Relaxed structures: amorphous SiO2/HfO2 with an oxide layer of 50% Bi and 50% Ce

Each slab has the added oxide between SiO2 below and HfO2 above. Learned potentials melted, quenched and relaxed it. DFT then relaxed only its middle, for up to 12 steps.

A slab (Bi4Ce4Hf24O110Si24), relaxed in r2SCAN:
166
Lattice="10.5 0 0 0 10.5 0 0 0 30" pbc="T T F"
O 6.755 5.609 5.508
O 3.919 6.022 5.498
O 9.316 6.219 5.515
O 10.026 8.776 5.514
O 8.464 3.611 5.682
O 1.366 6.71 5.681
O 8.96 0.891 5.897
Si 8.218 5.173 6.081
Si 10.4 7.28 6.082
O 2.693 2.35 6.195
O 5.055 3.831 6.249
Si 5.292 5.45 6.181
O 0.951 0.298 6.362
Si 9.948 10.167 6.365
Si 2.692 6.386 6.532
Si 8.991 2.382 6.601
O 4.995 1.237 6.889
Si 4.161 2.634 6.867
O 0.071 2.704 6.874
Si 1.38 1.749 6.96
O 3.12 7.67 7.426
O 5.401 6.365 7.548
O 5.299 9.043 7.501
O 2.547 5.173 7.625
O 8.339 5.241 7.7
O 10.437 7.407 7.713
O 9.418 9.768 7.863
Si 5.199 0.071 8.015
O 8.08 2.36 7.955
Si 4.609 7.704 8.084
O 3.86 3.095 8.389
O 1.715 1.569 8.524
O 6.625 0.3 8.723
Si 9.597 8.398 8.713
O 3.906 0.121 8.994
Si 3.162 4.442 8.953
O 8.208 7.57 8.982
Si 8.342 5.941 9.141
Si 7.363 1.649 9.231
Si 2.565 0.739 9.606
O 4.183 5.407 9.711
O 4.799 7.823 9.691
O 6.186 2.571 9.856
O 7.066 5.366 9.945
O 9.662 5.438 9.931
O 1.786 9.858 9.94
O 2.112 4.002 10.121
O 10.048 8.726 10.255
O 8.401 1.327 10.423
Si 4.423 6.627 10.719
O 2.587 1.57 10.982
Si 0.644 9.695 11.021
Si 5.66 2.621 11.406
Si 2.65 3.151 11.44
O 4.253 3.389 11.509
Si 9.735 4.861 11.451
Si 6.831 5.22 11.54
O 3.076 7.077 11.469
O 0.007 0.552 11.581
O 9.747 3.254 11.567
Si 9.279 1.668 11.757
O 5.569 6.211 11.819
O 5.669 1.178 12.087
O 6.646 3.73 12.104
O 8.332 5.582 12.152
O 0.384 5.712 12.154
O 7.223 8.551 12.312
O 1.116 8.737 12.266
Ce 9.081 7.898 12.697
Si 2.625 8.097 12.65
O 1.995 3.538 12.837
O 3.626 9.315 12.861
O 8.656 1.434 13.192
Ce 5.746 9.907 13.318
O 2.48 7.158 13.973
Bi 1.216 5.384 14.079
O 8.976 9.314 14.216
O 10.073 6.859 14.337
O 5.358 8.606 14.93
O 6.649 0.69 15.11
O 4.234 0.935 15.104
Bi 2.155 0.57 15.16
Bi 8.794 0.609 15.325
Si 5.449 1.024 16.171
Bi 4.089 4.14 16.227
O 7.968 6.254 16.186
Ce 3.972 7.688 16.184
Ce 9.333 7.858 16.201
O 5.272 5.857 16.358
O 2.718 9.516 16.449
O 0.182 9.624 16.385
O 2.409 6.088 16.5
O 7.856 9.491 16.546
O 2.114 2.063 16.597
O 5.725 2.535 16.724
O 5.306 0.212 17.624
Hf 7.028 5.979 17.864
O 8.265 4.185 17.974
O 3.093 4.137 18.093
O 0.274 7.53 18.094
O 5.593 7.763 18.111
Hf 1.321 9.488 18.102
O 8.123 7.733 18.25
O 0.218 0.88 18.269
O 7.824 0.912 18.285
O 0.57 4.231 18.31
Hf 6.993 9.461 18.332
O 5.719 4.384 18.363
Hf 1.731 5.969 18.446
Hf 7.025 2.754 18.502
O 2.817 7.97 18.547
Hf 1.662 2.398 18.563
O 2.661 0.335 18.916
Hf 4.346 0.803 19.733
Hf 9.558 4.306 19.706
Hf 9.401 0.815 19.76
Hf 4.335 4.272 19.785
O 8.364 5.925 19.805
Hf 4.417 7.595 19.769
Hf 9.49 7.68 19.783
O 3.13 5.905 19.907
O 8.323 9.521 19.921
O 3.196 2.525 19.95
O 8.388 2.628 20.037
O 5.688 2.395 20.078
O 0.395 9.398 20.082
O 5.385 9.518 20.121
O 0.396 2.477 20.245
O 0.404 6.037 20.209
O 5.607 6.035 20.262
O 4.47 0.74 21.863
O 9.72 0.745 21.861
O 4.474 4.241 21.864
O 9.723 4.246 21.862
O 4.476 7.746 21.866
O 9.727 7.738 21.864
O 1.745 0.74 22.057
O 6.994 0.741 22.06
O 1.748 4.241 22.059
O 6.998 4.242 22.058
O 1.753 7.74 22.057
O 7.001 7.739 22.059
Hf 0.631 2.491 22.344
Hf 5.88 2.492 22.347
Hf 0.633 5.991 22.348
Hf 5.884 5.99 22.348
Hf 0.633 9.489 22.344
Hf 5.881 9.489 22.348
Hf 3.216 0.739 23.446
Hf 8.465 0.741 23.445
Hf 3.216 4.238 23.447
Hf 8.468 4.241 23.447
Hf 3.219 7.739 23.449
Hf 8.47 7.74 23.448
O 4.507 2.49 23.816
O 9.758 2.493 23.813
O 4.511 5.988 23.817
O 9.761 5.99 23.819
O 4.511 9.491 23.821
O 9.76 9.493 23.812
O 2.067 2.488 23.873
O 7.317 2.492 23.875
O 2.07 5.991 23.877
O 7.321 5.99 23.876
O 2.068 9.489 23.873
O 7.319 9.489 23.874

A slab (Bi4Ce4Hf24O110Si24), relaxed in r2SCAN:
166
Lattice="10.5 0 0 0 10.5 0 0 0 30" pbc="T T F"
O 10.09 9.16 5.436
O 9.346 1.275 5.52
O 10.116 6.56 5.505
O 9.196 4.045 5.651
O 2.081 8.043 5.745
Si 0.441 7.893 6.017
O 7.469 5.895 6.186
Si 9.2 10.285 6.211
Si 9.087 5.543 6.296
O 4.703 9.292 6.335
O 7.614 9.796 6.308
Si 9.341 2.633 6.44
O 5.853 1.203 6.502
O 4.55 5.86 6.492
Si 3.198 8.731 6.817
Si 6.062 10.117 6.847
O 5.995 3.833 6.963
Si 6.083 5.442 6.959
O 0.166 2.857 7.342
Si 6.465 2.39 7.445
O 8.076 2.392 7.42
O 2.293 9.936 7.411
O 10.027 10.475 7.617
Si 3.392 6.002 7.693
O 0.282 7.858 7.658
O 1.754 5.787 7.76
O 9.614 5.577 7.873
O 3.493 7.612 7.97
Si 1.002 10.329 8.311
O 6.267 6.156 8.402
Si 0.398 6.431 8.469
O 6.15 9.936 8.463
O 3.85 4.76 8.663
O 1.461 1.271 8.892
Si 0.568 2.601 8.884
O 6.029 2.026 8.962
O 1.476 3.793 9.513
Si 6.254 0.565 9.628
O 9.692 2.466 9.72
O 0.838 9.506 9.717
Si 3.004 4.149 9.912
Si 6.59 5.929 10.016
O 0.248 6.555 10.036
O 7.76 0.55 10.191
O 8.054 6.52 10.341
O 3.734 2.845 10.469
O 6.614 4.459 10.749
O 5.343 6.72 10.695
O 5.087 0.502 10.754
Si 8.892 1.556 10.785
O 2.959 5.386 10.998
Si 9.463 6.927 11.025
Si 0.081 9.612 11.148
O 9.364 8.537 11.151
O 9.966 0.575 11.477
Si 4.428 1.803 11.495
Si 4.092 6.462 11.664
O 8.176 2.554 11.825
Si 6.895 3.558 12.101
O 3.377 7.817 12.077
O 5.589 2.587 12.293
O 1.104 2.986 12.378
O 9.925 6.219 12.388
O 1.006 9.262 12.417
O 3.255 1.258 12.49
Ce 1.193 5.088 12.989
O 4.527 5.61 12.978
Si 2.109 2.121 13.324
O 7.286 4.256 13.497
Ce 2.529 9.004 13.818
O 2.85 3.399 14.06
O 1.513 1.097 14.411
O 2.44 6.485 14.352
Si 4.088 6.138 14.472
O 10.476 4.561 14.554
O 4.931 7.541 14.65
Bi 8.536 3.032 14.822
Bi 9.194 8.967 15.032
O 6.79 9.609 14.965
O 4.103 9.915 15.062
Si 5.368 8.934 15.394
O 0.998 9.128 15.445
O 4.508 5.162 15.664
O 6.802 2.366 15.914
Bi 3.863 3.192 15.93
O 9.138 0.374 16.016
Ce 0.949 0.541 16.597
Bi 0.322 5.264 16.601
O 9.349 3.677 16.83
O 2.049 4.01 16.831
O 9.156 8.026 16.832
Ce 6.864 0.514 16.907
O 5.607 8.788 17.001
O 2.543 1.576 17.299
O 5.088 1.26 18.328
O 0.328 1.859 18.584
O 0.649 9.692 18.588
O 7.631 9.764 18.63
O 7.609 1.84 18.652
O 3.854 6.946 18.687
O 0.548 7.119 18.725
Hf 2.081 3.082 18.775
O 4.057 3.916 18.759
O 7.43 4.346 18.837
O 0.415 4.422 18.767
O 7.387 7.207 18.791
Hf 9.181 8.24 18.847
O 3.841 9.46 18.885
Hf 9.195 3.141 19.004
Hf 5.562 8.181 18.974
Hf 5.877 2.998 19.165
Hf 2.233 8.219 19.231
O 2.42 1.51 20.099
Hf 0.525 0.45 20.221
Hf 4.178 0.444 20.159
Hf 3.946 5.539 20.223
Hf 7.613 0.448 20.302
Hf 0.462 5.746 20.326
Hf 7.432 5.771 20.275
O 9.218 6.833 20.413
O 9.287 1.623 20.507
O 5.613 6.764 20.488
O 2.198 4.25 20.615
O 2.25 6.788 20.644
O 5.814 9.531 20.603
O 9.305 9.558 20.61
O 5.854 1.643 20.667
O 5.697 4.3 20.744
O 9.25 4.312 20.704
O 2.099 9.522 20.769
O 0.488 0.175 22.371
O 3.999 0.17 22.376
O 7.499 0.175 22.373
O 0.483 5.423 22.368
O 3.998 5.42 22.37
O 7.487 5.425 22.371
O 0.488 2.899 22.562
O 3.991 2.894 22.56
O 7.489 2.898 22.564
O 0.493 8.15 22.558
O 3.996 8.147 22.563
O 7.494 8.148 22.568
Hf 2.24 4.013 22.849
Hf 5.74 4.017 22.854
Hf 9.237 4.018 22.852
Hf 2.244 9.266 22.855
Hf 5.747 9.265 22.857
Hf 9.244 9.27 22.855
Hf 0.49 6.683 23.948
Hf 0.489 1.433 23.953
Hf 3.992 1.432 23.955
Hf 7.491 1.432 23.955
Hf 3.993 6.679 23.952
Hf 7.493 6.68 23.956
O 2.241 0.141 24.322
O 5.748 0.142 24.326
O 9.244 0.141 24.329
O 2.241 5.39 24.314
O 5.742 5.39 24.328
O 9.238 5.391 24.324
O 2.24 2.582 24.38
O 5.737 2.583 24.384
O 9.239 2.584 24.382
O 2.241 7.83 24.38
O 5.741 7.832 24.385
O 9.247 7.833 24.382

A slab (Bi4Ce4Hf24O110Si24), relaxed in r2SCAN:
166
Lattice="10.5 0 0 0 10.5 0 0 0 30" pbc="T T F"
O 8.869 8.301 5.492
O 10.175 5.834 5.614
O 6.502 7.397 5.74
O 6.655 10.052 5.743
O 0.759 0.532 5.75
O 0.396 3.266 5.795
O 6.299 2.237 5.879
O 8.28 4 5.894
O 0.887 8.255 6.054
Si 7.415 8.677 6.137
Si 10.03 7.358 6.18
Si 9.808 4.388 6.288
O 5.803 4.938 6.292
Si 6.811 3.659 6.486
Si 0.844 1.93 6.601
Si 6.358 0.833 6.724
Si 0.954 9.727 6.736
Si 6.037 6.415 6.935
O 2.39 1.992 7.163
O 4.859 0.7 7.44
O 2.43 9.941 7.404
O 7.738 0.859 7.622
O 4.779 7.23 7.577
O 9.678 7.114 7.744
O 10.222 1.77 7.8
O 7.6 8.695 7.779
O 10.159 9.803 7.758
Si 3.263 0.778 7.874
O 9.866 4.404 7.903
O 6.827 3.411 8.082
O 7.197 6.24 8.094
Si 9.21 0.554 8.269
Si 8.287 7.394 8.512
O 2.878 5.903 8.644
O 4.265 3.652 8.901
Si 3.914 7.117 8.92
O 1.625 3.746 9.03
O 2.877 8.349 9.216
Si 5.822 3.349 9.337
Si 0.118 4.235 9.307
O 3.047 0.501 9.513
Si 2.985 4.478 9.463
O 8.978 0.505 9.846
O 5.908 1.799 9.772
O 0.077 5.689 10.01
O 8.598 7.51 10.068
O 4.893 7.222 10.249
Si 2.568 9.576 10.236
O 10.051 3.213 10.432
O 5.668 9.774 10.485
O 6.338 4.272 10.56
Si 9.547 6.491 10.945
O 1.066 9.562 10.877
Si 5.798 0.813 11.009
O 3.179 4.535 11.061
Si 4.925 8.531 11.233
Si 8.733 0.467 11.418
O 3.464 9.169 11.541
O 8.501 5.493 11.627
O 7.204 0.741 11.848
O 1.66 2.134 11.797
Si 0.154 2.724 11.873
Si 7.102 4.744 11.919
O 10.48 7.329 11.945
O 9.174 9.529 11.996
O 4.721 1.364 12.086
Si 0.213 8.917 12.126
O 9.602 1.527 12.262
Bi 3.335 3.041 12.593
O 6.129 5.785 12.681
O 5.577 8.279 12.686
O 7.427 3.528 12.909
O 10.494 3.755 13.108
Si 6.244 7.106 13.61
O 0.613 9.232 13.653
O 7.72 7.562 14.108
Bi 5.603 0.385 14.297
Ce 8.872 3.207 14.471
O 3.953 1.571 14.665
Bi 9.281 9.723 14.713
O 10.228 1.23 15.014
O 7.161 1.697 14.993
O 5.556 6.856 15.061
O 8.343 4.963 15.717
Ce 7.406 6.725 16.245
O 9.074 8.16 16.499
O 5.557 0.158 16.556
O 1.716 2.767 16.571
O 8.717 0.157 16.819
Ce 3.557 1.597 16.769
Hf 0.184 1.457 16.947
O 8.991 2.721 16.928
Hf 7.114 1.535 17.045
O 1.808 0.107 17.106
O 5.305 2.902 17.179
O 6.976 8.161 18.25
Bi 1.925 4.496 18.299
Hf 8.943 9.169 18.265
O 7 5.471 18.565
O 3.983 5.587 18.603
O 10.433 5.706 18.584
O 0.346 8.331 18.568
O 3.631 8.348 18.62
O 3.873 0.337 18.725
O 10.349 0.274 18.712
O 7.155 2.826 18.719
O 7.092 0.234 18.753
Ce 8.955 4.159 18.76
O 0.46 2.85 18.914
Hf 5.426 9.389 18.924
Hf 1.946 9.513 18.89
Hf 5.35 4.092 18.967
O 3.363 3.008 19.062
O 8.823 7.981 20.061
Hf 3.654 6.844 20.174
Hf 7.148 6.786 20.169
Hf 0.156 6.949 20.173
Hf 10.432 1.449 20.319
Hf 3.823 1.518 20.326
Hf 7.213 1.529 20.336
O 5.457 7.983 20.377
O 5.453 2.711 20.503
O 8.886 2.735 20.507
O 1.908 5.478 20.522
O 1.932 8.057 20.48
O 1.898 0.468 20.552
O 5.414 0.148 20.709
O 5.425 5.427 20.715
O 8.84 5.514 20.697
O 8.845 0.221 20.789
O 0.136 1.37 22.366
O 3.639 1.365 22.365
O 7.144 1.369 22.369
O 0.14 6.621 22.378
O 3.642 6.616 22.375
O 7.147 6.618 22.374
O 0.143 4.093 22.574
O 3.639 4.089 22.564
O 7.144 4.092 22.569
O 0.143 9.34 22.566
O 3.644 9.338 22.56
O 7.148 9.341 22.563
Hf 1.894 10.455 22.845
Hf 5.396 10.456 22.849
Hf 1.892 5.207 22.861
Hf 5.392 5.206 22.855
Hf 8.894 5.21 22.862
Hf 8.895 10.46 22.852
Hf 0.141 2.618 23.956
Hf 3.64 2.618 23.951
Hf 7.142 2.62 23.956
Hf 0.144 7.874 23.961
Hf 3.645 7.872 23.955
Hf 7.146 7.872 23.956
O 1.889 1.325 24.317
O 5.391 1.325 24.322
O 8.892 1.327 24.326
O 1.894 6.579 24.332
O 5.397 6.576 24.326
O 8.893 6.58 24.336
O 1.893 3.766 24.388
O 5.388 3.766 24.378
O 8.891 3.769 24.388
O 1.897 9.021 24.379
O 5.395 9.018 24.377
O 8.895 9.023 24.384

A slab (Bi4Ce4Hf24O110Si24), relaxed in r2SCAN:
166
Lattice="10.5 0 0 0 10.5 0 0 0 30" pbc="T T F"
O 4.819 0.511 5.456
O 2.461 5.691 5.619
O 5.513 8.206 5.608
O 1.726 8.403 5.723
O 7.354 10.024 5.724
O 10.147 10.12 5.696
O 2.208 0.648 5.784
O 3.628 3.132 5.81
O 5.112 5.533 5.796
O 7.657 6.452 5.761
O 10.402 6.494 5.99
Si 3.611 1.467 6.132
Si 5.764 9.775 6.051
Si 3.704 4.766 6.222
Si 6.106 6.777 6.2
Si 1.202 9.896 6.202
Si 1.471 6.856 6.257
Si 8.765 9.824 6.54
Si 8.962 6.721 6.732
O 8.879 8.307 7.136
O 8.666 0.412 7.73
O 3.866 1.414 7.733
O 5.441 9.821 7.658
O 3.632 4.993 7.843
O 6.324 6.992 7.805
O 1.096 9.805 7.807
O 8.414 3.063 7.878
O 1.766 6.825 7.866
O 8.94 5.704 8.011
Si 5.03 0.634 8.55
Si 7.987 1.631 8.527
O 6.371 1.542 8.6
Si 3.048 6.274 8.688
Si 8.961 4.293 8.808
O 4.09 7.516 8.886
O 0.04 3.918 9.168
Si 5.688 7.347 9.263
Si 1.054 10.175 9.327
O 1.433 1.258 9.528
O 10.1 9.877 9.943
O 4.363 0.371 9.966
O 2.305 5.555 9.95
O 8.432 1.4 10.127
O 7.994 4.341 10.068
O 6.131 8.647 10.143
O 6.006 6.085 10.214
O 2.156 9.372 10.194
Si 1.017 4.631 10.332
Si 9.406 0.399 10.989
Si 3.313 10.179 10.98
Si 1.452 1.8 11.063
Si 7.03 5.179 11.088
O 1.673 3.373 11.156
O 0.062 5.514 11.267
O 0.067 1.292 11.711
Si 5.75 9.156 11.678
O 2.622 0.916 11.858
O 6.178 4.098 11.895
O 4.109 9.127 11.867
O 6.176 0.17 11.967
O 8.075 6.048 11.976
O 8.719 10.01 12.143
Si 9.633 6.148 12.432
Ce 6.772 2.163 12.621
O 10.024 7.724 12.566
O 6.259 8.063 12.731
O 8.741 2.694 13.052
Si 9.403 9.031 13.298
O 9.902 5.41 13.844
O 10.432 9.943 14.104
Si 6.67 8.046 14.293
O 8.271 8.502 14.34
O 6.301 2.473 14.595
Ce 1.756 0.449 14.656
O 0.925 2.811 14.781
Bi 9.426 3.606 14.761
O 6.521 6.571 14.889
O 2.529 9.217 15.148
O 6.004 9.258 15.157
O 3.728 0.973 15.566
O 3.05 3.494 16.237
Ce 5.05 2.68 16.334
Si 1.516 2.979 16.38
Bi 2.298 6.347 16.533
Bi 7.645 6.034 16.63
Ce 4.16 9.539 16.636
Bi 7.712 9.886 16.697
O 1.212 1.421 16.851
O 0.682 4.219 17.015
O 3.988 7.586 16.971
O 6.072 0.733 17.116
O 6.233 4.496 17.076
O 0.914 7.738 17.066
O 6.968 7.983 17.319
O 4.848 2.647 18.701
O 2.283 5.948 18.698
O 2.275 9.75 18.753
O 10.177 9.739 18.775
O 10.106 2.632 18.895
O 2.125 2.707 18.931
O 7.476 6.041 18.925
O 4.979 9.596 18.892
O 7.522 9.913 18.884
O 7.346 2.634 19.004
O 4.999 6.132 19.023
O 10.222 6.165 18.957
Hf 0.775 8.013 19.039
Hf 0.861 0.966 19.087
Hf 0.757 4.372 19.181
Hf 6.103 0.962 19.274
Hf 6.097 4.37 19.256
Hf 6.063 7.817 19.281
Hf 8.756 2.644 20.449
Hf 3.44 2.655 20.411
Hf 3.47 6.128 20.4
Hf 3.46 9.643 20.399
Hf 8.822 9.73 20.449
Hf 8.82 6.163 20.461
O 4.581 0.926 20.615
O 9.837 7.977 20.607
O 9.915 0.912 20.663
O 4.584 4.33 20.651
O 9.848 4.388 20.698
O 2.058 7.881 20.724
O 4.562 7.909 20.703
O 2.053 0.887 20.817
O 7.32 7.924 20.834
O 7.34 0.892 20.924
O 7.326 4.423 20.901
O 2.05 4.457 20.853
O 3.203 2.657 22.53
O 8.456 2.657 22.548
O 3.199 6.155 22.529
O 8.451 6.161 22.547
O 3.204 9.67 22.531
O 8.46 9.667 22.548
O 0.673 2.657 22.734
O 5.93 2.659 22.74
O 0.671 6.156 22.731
O 5.925 6.161 22.734
O 0.676 9.659 22.736
O 5.931 9.662 22.739
Hf 1.791 0.909 23.016
Hf 7.045 0.91 23.033
Hf 1.787 4.407 23.014
Hf 7.041 4.41 23.03
Hf 1.786 7.908 23.012
Hf 7.04 7.91 23.031
Hf 4.45 2.659 24.121
Hf 9.708 2.655 24.131
Hf 4.449 6.158 24.118
Hf 9.705 6.155 24.13
Hf 4.453 9.662 24.119
Hf 9.71 9.657 24.131
O 3.16 0.914 24.492
O 8.414 0.909 24.509
O 0.353 4.406 24.549
O 3.156 4.41 24.487
O 5.596 4.412 24.548
O 8.41 4.408 24.504
O 0.353 7.903 24.546
O 3.157 7.911 24.482
O 5.595 7.909 24.549
O 8.41 7.91 24.504
O 0.357 0.906 24.551
O 5.6 0.909 24.553

A slab (Bi4Ce4Hf24O110Si24), relaxed in r2SCAN:
166
Lattice="10.5 0 0 0 10.5 0 0 0 30" pbc="T T F"
O 3.032 5.545 5.474
O 1.016 7.548 5.509
O 3.666 2.724 5.551
O 10.329 9.98 5.7
O 8.821 7.913 5.776
O 4.324 0.111 5.936
O 6.169 8.656 5.899
O 1.853 0.997 6.082
O 6.963 6.157 6.139
O 3.54 8.05 6.137
O 9.912 2.078 6.196
Si 3.625 4.202 6.241
Si 2.386 6.914 6.156
Si 10.304 8.427 6.178
Si 3.38 1.358 6.403
Si 7.364 7.682 6.443
Si 0.332 0.782 6.518
Si 4.714 9.126 6.48
O 7.902 3.769 6.628
O 5.187 4.408 6.608
O 10.488 4.592 6.919
Si 6.7 4.818 6.985
Si 9.413 3.357 7.063
O 2.556 3.998 7.464
O 1.871 6.428 7.64
O 10.494 8.426 7.808
Si 1.29 4.928 7.876
O 3.558 1.579 8.01
O 7.48 7.823 8.042
O 0.295 0.471 8.121
O 4.841 9.188 8.082
O 9.469 2.91 8.624
O 6.757 5.049 8.597
Si 10.331 9.633 8.897
O 4.723 3.605 9.224
O 8.774 9.79 9.287
Si 4.272 2.057 9.363
O 0.824 4.62 9.386
O 5.486 0.964 9.499
Si 7.745 8.549 9.466
Si 5.143 9.876 9.482
Si 5.658 4.816 9.77
Si 10.138 3.623 9.934
O 4.65 6.052 10.101
O 6.396 9.116 10.128
O 0.701 9.121 10.171
O 3.798 9.555 10.325
O 8.366 7.558 10.571
O 3.332 1.822 10.653
O 9.061 4.567 10.709
O 2.275 6.929 10.842
O 0.168 2.515 10.942
O 6.473 4.559 11.135
Si 1.208 8.069 11.293
Si 3.755 6.468 11.396
Si 7.924 4.681 11.84
Si 3.717 9.211 11.89
O 10.463 7.446 12.103
Si 8.831 7.505 12.123
O 4.433 7.787 12.133
Si 3.319 1.477 12.236
O 2.14 8.954 12.339
O 3.691 5.31 12.492
O 4.155 0.076 12.66
O 8.18 6.11 12.657
O 1.849 1.087 12.762
Bi 0.174 2.431 13.041
O 3.945 2.744 12.986
O 8.005 3.643 13.051
O 1.546 3.987 13.141
O 8.375 8.741 13.055
Si 3.131 4.095 13.432
Si 8.483 9.436 14.547
O 7.82 0.422 14.678
Ce 2.048 9.947 14.718
O 9.872 3.676 15.047
O 3.447 4.295 14.987
Hf 7.915 4.415 14.956
O 10.041 9.559 15.006
O 1.905 1.248 15.54
O 6.224 5.45 15.518
O 7.555 8.59 15.611
O 3.982 9.311 15.588
O 4.675 1.498 15.989
O 1.665 8.255 15.992
O 7.426 2.916 16.058
O 8.778 5.881 16.131
Ce 5.968 0.003 16.292
Bi 9.125 1.644 16.262
Hf 4.619 4.795 16.532
Bi 0.472 4.883 16.464
O 3.507 6.346 16.851
Hf 3.068 1.729 17.213
Ce 7.23 6.981 17.189
Bi 10.331 8.459 17.215
O 1.613 3.168 17.271
Hf 3.272 8.255 17.274
O 7.785 0.557 17.561
O 5.378 8.687 17.756
O 2.672 10.333 17.77
O 9.676 3.684 17.931
O 10.424 10.403 17.937
O 4.446 3.278 17.968
O 5.757 5.639 18.083
O 1.237 5.353 18.638
O 8.385 8.677 18.625
O 5.107 0.638 18.689
O 1.528 8.291 18.669
O 8.303 6.013 18.992
Hf 1.031 3.302 19.239
Hf 8.662 0.375 19.438
O 2.512 1.883 19.352
Hf 1.439 0.029 19.517
Hf 8.482 4.082 19.53
O 3.759 7.483 19.459
O 10.392 1.672 19.598
O 7.549 2.227 19.58
Hf 5.118 9.21 19.729
Ce 5.325 2.315 19.812
Hf 5.051 5.957 19.929
Hf 1.738 6.645 19.963
O 6.333 7.504 20.193
Hf 8.546 7.615 20.289
O 6.508 4.456 20.4
O 3.274 4.948 20.412
O 10.385 7.128 20.393
O 3.264 9.873 20.433
O 6.89 10.05 20.415
O 10.175 4.292 20.489
O 10.117 9.769 20.461
O 4.993 0.785 22.05
O 1.486 0.783 22.055
O 8.496 0.779 22.059
O 1.482 6.03 22.055
O 4.992 6.03 22.052
O 8.488 6.029 22.055
O 1.487 3.506 22.244
O 4.989 3.509 22.244
O 8.487 3.502 22.244
O 1.491 8.758 22.247
O 4.995 8.76 22.235
O 8.497 8.755 22.247
Hf 3.237 4.626 22.537
Hf 6.741 4.626 22.538
Hf 10.236 4.625 22.537
Hf 3.244 9.877 22.533
Hf 6.747 9.878 22.533
Hf 10.243 9.878 22.544
Hf 1.489 2.042 23.636
Hf 4.991 2.043 23.634
Hf 8.489 2.041 23.64
Hf 1.488 7.292 23.636
Hf 4.99 7.295 23.628
Hf 8.49 7.29 23.637
O 3.245 0.753 24.001
O 6.741 0.754 24.003
O 10.244 0.753 24.016
O 3.238 6.006 24.001
O 6.741 6.004 24.007
O 10.238 6.001 24.007
O 3.238 3.194 24.064
O 6.739 3.195 24.068
O 10.237 3.193 24.065
O 3.244 8.445 24.058
O 6.739 8.445 24.059
O 10.241 8.443 24.072
